Relaxed structures: C2/m CuAl(11-2) on P63/mmc Ru(10-11)

1 cell of CuAl(11-2) on 4 of Ru(10-11), with [1-10] along [01-1-1]; the film is strained by +2.6% and −4.8% in the plane and +1.1% along its normal. The learned potential PET-MAD placed the film on the substrate, for up to three pairs of terminations. DFT then relaxed up to 6 Å on each side of the interface, with the rest of the substrate held and the rest of the film rigid, and the same atoms of each slab alone.

The interface (25 Al, 25 Cu and 48 Ru atoms), relaxed in r2SCAN+rVV10:
98
Lattice="-4.0487 4.8653 0 -6.7479 -4.8653 0 0 0 38.4" pbc="T T F"
Ru -9.448 -0.173 7.361
Ru -6.749 -0.173 7.361
Ru -4.05 -0.173 7.361
Ru -1.351 -0.173 7.361
Ru -8.098 -2.393 7.646
Ru -5.398 -2.393 7.646
Ru -6.748 2.472 7.646
Ru -4.049 2.472 7.646
Ru -6.75 -3.947 9.318
Ru -8.1 0.918 9.318
Ru -5.4 0.918 9.318
Ru -2.701 0.918 9.318
Ru -9.447 -1.321 9.622
Ru -6.748 -1.321 9.622
Ru -4.049 -1.321 9.622
Ru -5.399 3.544 9.622
Ru -8.098 -2.808 11.371
Ru -5.399 -2.808 11.371
Ru -6.749 2.057 11.371
Ru -4.049 2.057 11.371
Ru -8.098 -0.189 11.708
Ru -5.399 -0.189 11.708
Ru -2.7 -0.189 11.708
Ru -4.049 4.677 11.708
Ru -6.748 -1.691 13.415
Ru -4.052 -1.685 13.401
Ru -5.403 3.184 13.4
Ru -2.703 3.181 13.4
Ru -9.44 0.929 13.729
Ru -6.744 0.934 13.737
Ru -4.049 0.934 13.738
Ru -1.35 0.928 13.742
Ru -8.097 -0.538 15.432
Ru -2.704 -0.539 15.447
Ru -4.045 4.347 15.448
Ru -5.395 -0.539 15.47
Ru -6.753 -2.787 15.821
Ru -4.051 -2.782 15.794
Ru -5.384 2.066 15.81
Ru -2.717 2.058 15.801
Ru -9.426 0.536 17.436
Ru -6.746 0.543 17.441
Ru -1.367 0.525 17.476
Ru -4.056 0.559 17.527
Ru -8.125 -1.713 17.775
Ru -5.385 -1.708 17.839
Ru -2.697 -1.682 17.776
Ru -4.051 3.211 17.78
Al -6.723 -3.362 19.356
Al -5.448 1.717 19.397
Cu -8.024 1.592 19.507
Al -2.681 1.743 19.465
Al -7.007 -0.652 19.672
Al -3.912 -0.676 19.825
Cu -9.495 -0.555 19.813
Cu -1.312 -0.587 19.882
Cu -5.517 -2.097 20.95
Cu -5.779 0.323 21.439
Cu -6.312 2.651 21.686
Al -3.784 3.318 21.745
Al -2.351 0.2 21.965
Al -8.19 0.964 21.956
Cu -6.721 -3.909 22.113
Al -6.963 -1.398 22.762
Cu -4.29 -1.098 22.761
Al -4.696 1.374 23.281
Cu -2.18 2.07 23.288
Cu -9.162 -0.442 23.687
Cu -5.275 -2.964 24.195
Al -6.829 2.776 24.3
Al -0.53 0.483 24.677
Cu -3.082 0.365 24.839
Al -5.322 -0.748 25.007
Cu -7.564 -1.859 25.171
Al -3.368 2.889 25.339
Al -7.834 0.602 25.705
Cu -5.354 1.456 25.722
Cu -1.5 -1.08 26.254
Al -5.955 -2.77 26.846
Cu -1.675 1.264 26.8
Al -3.657 -0.184 27.23
Cu -6.217 -0.292 27.343
Al -8.461 -1.405 27.56
Cu -3.962 2.336 27.683
Al -6.47 2.235 27.904
Al -0.173 -0.093 28.213
Cu -8.496 0.801 28.253
Cu -4.69 -1.745 28.806
Cu -4.824 0.609 29.321
Al -2.373 1.492 29.353
Al -6.815 -0.746 29.784
Cu -9.353 -0.902 29.959
Cu -7.059 1.644 30.218
Al -4.725 2.699 30.312
Al -3.056 -0.827 30.402
Al -5.547 -3.3 30.51
Cu -0.787 0.137 30.642
Cu -7.773 -2.415 31.132

The strained slab of C2/m CuAl(11-2) alone (25 Al and 25 Cu atoms), relaxed in r2SCAN+rVV10:
50
Lattice="-4.0487 4.8653 0 -6.7479 -4.8653 0 0 0 25.6" pbc="T T F"
Cu -3.187 3.229 6.909
Al -5.14 1.826 7.09
Al -5.969 -4.167 7.17
Al -7.678 -0.665 7.16
Cu -7.689 1.82 7.314
Cu -1.32 -0.624 7.588
Al -3.809 -0.571 7.713
Al -1.662 1.755 8.02
Cu -5.833 -2.076 8.177
Cu -6.018 0.258 8.701
Cu -6.27 2.562 9.309
Al -3.727 3.474 9.309
Al -8.297 1.122 9.586
Cu -6.743 -3.808 9.836
Al -2.208 -0.094 9.967
Cu -4.471 -1.208 10.163
Al -7.032 -1.319 10.279
Al -4.714 1.263 10.67
Cu -2.259 2.109 10.704
Cu -9.167 -0.412 11.29
Cu -5.317 -2.946 11.821
Al -6.885 2.761 11.822
Al -0.561 0.487 12.213
Cu -3.112 0.369 12.375
Al -5.353 -0.744 12.543
Cu -7.595 -1.855 12.708
Al -3.399 2.893 12.875
Al -7.864 0.606 13.242
Cu -5.385 1.46 13.258
Cu -1.53 -1.076 13.79
Cu -1.705 1.268 14.337
Al -5.986 -2.766 14.383
Al -3.688 -0.181 14.766
Cu -6.248 -0.289 14.88
Al -8.492 -1.401 15.097
Cu -3.992 2.34 15.22
Al -6.501 2.239 15.441
Al -0.204 -0.089 15.75
Cu -8.526 0.805 15.79
Cu -4.721 -1.741 16.343
Cu -4.854 0.613 16.857
Al -2.404 1.496 16.889
Al -6.846 -0.742 17.32
Cu -9.384 -0.898 17.495
Cu -7.089 1.648 17.754
Al -4.756 2.703 17.848
Al -3.087 -0.823 17.939
Al -5.578 -3.296 18.047
Cu -0.818 0.141 18.178
Cu -7.803 -2.411 18.669

The interface (25 Al, 25 Cu and 48 Ru atoms), relaxed in r2SCAN+rVV10:
98
Lattice="-4.0487 4.8653 0 -6.7479 -4.8653 0 0 0 38.4" pbc="T T F"
Ru -9.448 -0.173 7.502
Ru -6.749 -0.173 7.502
Ru -4.05 -0.173 7.502
Ru -1.351 -0.173 7.502
Ru -8.098 -2.393 7.786
Ru -5.398 -2.393 7.786
Ru -6.748 2.472 7.786
Ru -4.049 2.472 7.786
Ru -6.75 -3.947 9.458
Ru -8.1 0.918 9.458
Ru -5.4 0.918 9.458
Ru -2.701 0.918 9.458
Ru -9.447 -1.321 9.762
Ru -6.748 -1.321 9.762
Ru -4.049 -1.321 9.762
Ru -5.399 3.544 9.762
Ru -8.098 -2.808 11.511
Ru -5.399 -2.808 11.511
Ru -6.749 2.057 11.511
Ru -4.049 2.057 11.511
Ru -8.098 -0.189 11.848
Ru -5.399 -0.189 11.848
Ru -2.7 -0.189 11.848
Ru -4.049 4.677 11.848
Ru -6.749 -1.683 13.539
Ru -4.049 -1.683 13.534
Ru -2.701 3.182 13.539
Ru -5.399 3.179 13.552
Ru -9.443 0.935 13.878
Ru -6.744 0.923 13.884
Ru -4.04 0.932 13.873
Ru -1.348 0.929 13.886
Ru -2.693 -0.552 15.593
Ru -8.101 -0.542 15.585
Ru -5.395 -0.529 15.598
Ru -4.047 4.328 15.617
Ru -6.735 -2.79 15.944
Ru -4.054 -2.795 15.923
Ru -2.702 2.084 15.929
Ru -5.393 2.073 15.96
Ru -6.76 0.518 17.593
Ru -4.02 0.525 17.596
Ru -9.454 0.561 17.628
Ru -1.344 0.568 17.581
Ru -8.094 -1.672 17.925
Ru -5.379 -1.666 17.928
Ru -2.725 -1.718 17.914
Ru -4.039 3.169 17.966
Al -5.371 1.493 19.477
Al -6.728 -3.099 19.576
Cu -8.107 1.539 19.648
Cu -2.686 1.649 19.685
Al -1.501 -0.51 19.773
Al -9.315 -0.655 19.986
Cu -6.709 -0.613 20.034
Cu -4.08 -0.634 19.969
Cu -4.273 2.839 21.196
Al -6.869 2.695 21.354
Cu -6.98 -4.443 21.641
Cu -7.559 -2.14 22.002
Al -5.232 -1.223 22.114
Al -7.742 0.276 22.178
Al -2.749 1.091 22.18
Cu -5.31 1.198 22.684
Cu -9.628 -1.081 23.024
Al -5.407 3.796 23.272
Al -5.965 -3.409 23.591
Cu -7.519 2.184 23.624
Cu -3.657 -0.294 24.029
Al -8.099 -1.974 24.677
Cu -3.827 2.037 24.661
Al -5.81 0.607 25.047
Cu -8.362 0.489 25.209
Al -3.854 4.241 25.377
Cu -6.096 3.13 25.542
Al -4.599 -1.853 25.709
Cu -6.591 -3.287 26.08
Al -2.317 0.726 26.076
Cu -6.785 -0.96 26.621
Cu -6.966 1.388 27.162
Al -4.493 2.231 27.221
Al -8.929 -0.056 27.625
Cu -0.697 -0.162 27.721
Al -2.947 -1.283 27.915
Cu -5.176 -2.425 28.07
Al -7.68 -2.505 28.287
Al -5.467 0.029 28.549
Cu -2.957 0.93 28.57
Cu -3.218 3.237 29.188
Cu -6.071 -4.164 29.723
Al -7.544 1.724 29.815
Al -1.359 -0.787 30.164
Cu -3.85 -0.759 30.285
Cu -1.538 1.678 30.569
Al -5.945 -2.055 30.675
Al -8.276 -0.708 30.695
Al -4.1 1.66 30.771
Cu -6.045 0.279 30.987

The strained slab of C2/m CuAl(11-2) alone (25 Al and 25 Cu atoms), relaxed in r2SCAN+rVV10:
50
Lattice="-4.0487 4.8653 0 -6.7479 -4.8653 0 0 0 25.6" pbc="T T F"
Cu -8.191 1.041 6.888
Cu -4.393 -1.515 7.372
Al -6.375 -2.944 7.505
Al -2.107 -0.57 7.581
Al -4.487 0.791 7.684
Cu -2.16 1.844 7.812
Cu -6.619 -0.493 8.034
Al -9.138 -0.623 8.262
Al -6.824 1.972 8.649
Cu -4.386 2.867 8.711
Cu -0.494 0.362 9.205
Cu -7.46 -2.192 9.784
Al -4.962 -1.274 9.787
Al -2.75 1.24 10.115
Cu -5.245 1.152 10.382
Al -7.481 0.014 10.472
Cu -9.742 -1.094 10.683
Al -5.544 3.67 10.817
Al -5.932 -3.479 11.187
Cu -7.529 2.225 11.214
Cu -3.64 -0.304 11.801
Cu -3.838 2.029 12.343
Al -8.111 -1.982 12.358
Al -5.822 0.599 12.729
Cu -8.373 0.481 12.891
Al -3.866 4.233 13.059
Cu -6.108 3.122 13.223
Al -4.611 -1.861 13.391
Cu -6.603 -3.295 13.762
Al -2.328 0.718 13.758
Cu -6.797 -0.968 14.302
Cu -6.977 1.38 14.844
Al -4.505 2.223 14.902
Al -8.941 -0.064 15.306
Cu -0.709 -0.17 15.403
Al -2.958 -1.291 15.597
Cu -5.187 -2.433 15.752
Al -7.692 -2.513 15.969
Al -5.478 0.021 16.231
Cu -2.969 0.922 16.252
Cu -3.23 3.229 16.87
Cu -6.082 -4.172 17.405
Al -7.556 1.716 17.497
Al -1.371 -0.795 17.846
Cu -3.862 -0.767 17.967
Cu -1.549 1.67 18.251
Al -5.956 -2.063 18.357
Al -8.288 -0.716 18.377
Al -4.112 1.652 18.453
Cu -6.057 0.271 18.668

The interface (25 Al, 25 Cu and 48 Ru atoms), relaxed in r2SCAN+rVV10:
98
Lattice="-4.0487 4.8653 0 -6.7479 -4.8653 0 0 0 38.4" pbc="T T F"
Ru -9.448 -0.173 7.473
Ru -6.749 -0.173 7.473
Ru -4.05 -0.173 7.473
Ru -1.351 -0.173 7.473
Ru -8.098 -2.393 7.757
Ru -5.398 -2.393 7.757
Ru -6.748 2.472 7.757
Ru -4.049 2.472 7.757
Ru -6.75 -3.947 9.429
Ru -8.1 0.918 9.429
Ru -5.4 0.918 9.429
Ru -2.701 0.918 9.429
Ru -9.447 -1.321 9.733
Ru -6.748 -1.321 9.733
Ru -4.049 -1.321 9.733
Ru -5.399 3.544 9.733
Ru -8.098 -2.808 11.483
Ru -5.399 -2.808 11.483
Ru -6.749 2.057 11.483
Ru -4.049 2.057 11.483
Ru -8.098 -0.189 11.819
Ru -5.399 -0.189 11.819
Ru -2.7 -0.189 11.819
Ru -4.049 4.677 11.819
Ru -6.749 -1.681 13.514
Ru -4.047 -1.686 13.512
Ru -5.398 3.18 13.516
Ru -2.702 3.182 13.508
Ru -4.044 0.933 13.841
Ru -9.447 0.934 13.85
Ru -6.737 0.929 13.854
Ru -1.344 0.924 13.859
Ru -8.09 -0.531 15.544
Ru -5.386 -0.54 15.574
Ru -2.701 -0.545 15.555
Ru -4.052 4.334 15.584
Ru -6.74 -2.79 15.913
Ru -4.04 -2.778 15.908
Ru -5.393 2.063 15.924
Ru -2.701 2.075 15.912
Ru -6.738 0.534 17.556
Ru -4.032 0.54 17.598
Ru -1.363 0.531 17.584
Ru -9.446 0.56 17.554
Ru -8.105 -1.674 17.847
Ru -5.376 -1.662 17.944
Ru -2.691 -1.68 17.907
Ru -4.045 3.164 17.922
Al -6.841 -3.189 19.375
Cu -7.965 1.615 19.488
Al -5.356 1.558 19.564
Al -9.351 -0.701 19.796
Cu -2.708 1.617 19.751
Cu -4.007 -0.557 20.031
Al -1.494 -0.599 20.003
Cu -6.788 -0.534 19.952
Cu -5.42 -2.205 20.957
Cu -3.965 2.898 21.543
Cu -6.588 -4.347 21.564
Al -8.057 0.625 21.689
Al -7.984 -2.35 21.965
Cu -3.149 0.701 22.238
Al -3.173 -1.744 22.289
Al -5.577 -0.221 22.344
Cu -5.524 -2.835 23.167
Cu -1.212 -0.554 23.281
Al -9.502 -0.601 23.513
Al -4.762 1.919 23.789
Cu -7.229 1.18 23.855
Cu -7.195 -1.246 24.224
Cu -6.979 -3.581 24.927
Al -2.706 0.429 24.942
Al -4.995 -2.151 25.313
Cu -6.492 2.832 25.475
Al -4.252 3.945 25.643
Cu -8.758 0.192 25.807
Al -6.206 0.309 25.975
Al -8.481 -2.298 26.336
Cu -4.219 1.738 26.354
Cu -4.008 -0.594 26.853
Cu -7.87 1.914 27.413
Al -6.274 -3.715 27.533
Al -5.915 3.354 27.901
Cu -3.363 3.496 27.96
Al -7.826 -0.306 28.125
Cu -5.648 0.859 28.366
Al -3.149 0.928 28.557
Cu -7.932 -2.491 28.873
Al -4.946 -1.464 28.992
Cu -0.809 0.072 29.466
Cu -4.681 2.594 29.992
Al -7.402 1.516 30.136
Al -9.387 -0.824 30.418
Cu -6.863 -0.822 30.422
Al -6.26 -3.152 30.656
Al -2.607 -0.925 30.767
Cu -2.524 1.56 30.868
Al -4.857 0.446 30.977

The strained slab of C2/m CuAl(11-2) alone (25 Al and 25 Cu atoms), relaxed in r2SCAN+rVV10:
50
Lattice="-4.0487 4.8653 0 -6.7479 -4.8653 0 0 0 25.6" pbc="T T F"
Cu -2.929 -0.136 6.764
Cu -6.695 2.317 7.268
Cu -6.424 0 7.805
Al -4.436 1.461 7.861
Al -8.723 -0.959 7.959
Al -6.356 -2.332 8.065
Cu -1.893 1.514 8.165
Cu -4.267 -1.104 8.51
Al -1.641 -0.933 8.683
Cu -6.413 -4.398 9.13
Al -8.025 1.335 9.078
Cu -3.565 2.967 9.63
Al -5.858 -0.238 10.211
Cu -3.353 0.651 10.177
Al -8.061 -2.788 10.501
Cu -5.565 -2.676 10.789
Al -3.321 -1.555 10.886
Cu -1.064 -0.45 11.097
Al -9.312 -0.341 11.237
Al -4.861 1.939 11.617
Cu -7.335 1.107 11.656
Cu -7.167 -1.238 12.196
Cu -6.969 -3.563 12.755
Al -2.696 0.447 12.771
Al -4.986 -2.134 13.141
Cu -6.482 2.85 13.303
Al -4.242 3.963 13.471
Cu -8.748 0.209 13.636
Al -6.196 0.326 13.803
Al -8.471 -2.28 14.165
Cu -4.209 1.755 14.182
Cu -3.998 -0.576 14.681
Cu -7.86 1.931 15.241
Al -6.265 -3.698 15.362
Al -5.905 3.372 15.73
Cu -3.353 3.514 15.789
Al -7.816 -0.288 15.954
Cu -5.638 0.877 16.195
Al -3.139 0.946 16.386
Cu -7.923 -2.474 16.702
Al -4.936 -1.446 16.82
Cu -0.799 0.089 17.295
Cu -4.671 2.611 17.82
Al -7.392 1.534 17.965
Al -9.377 -0.807 18.246
Cu -6.853 -0.804 18.25
Al -6.25 -3.134 18.484
Al -2.597 -0.908 18.596
Cu -2.514 1.577 18.696
Al -4.847 0.464 18.805
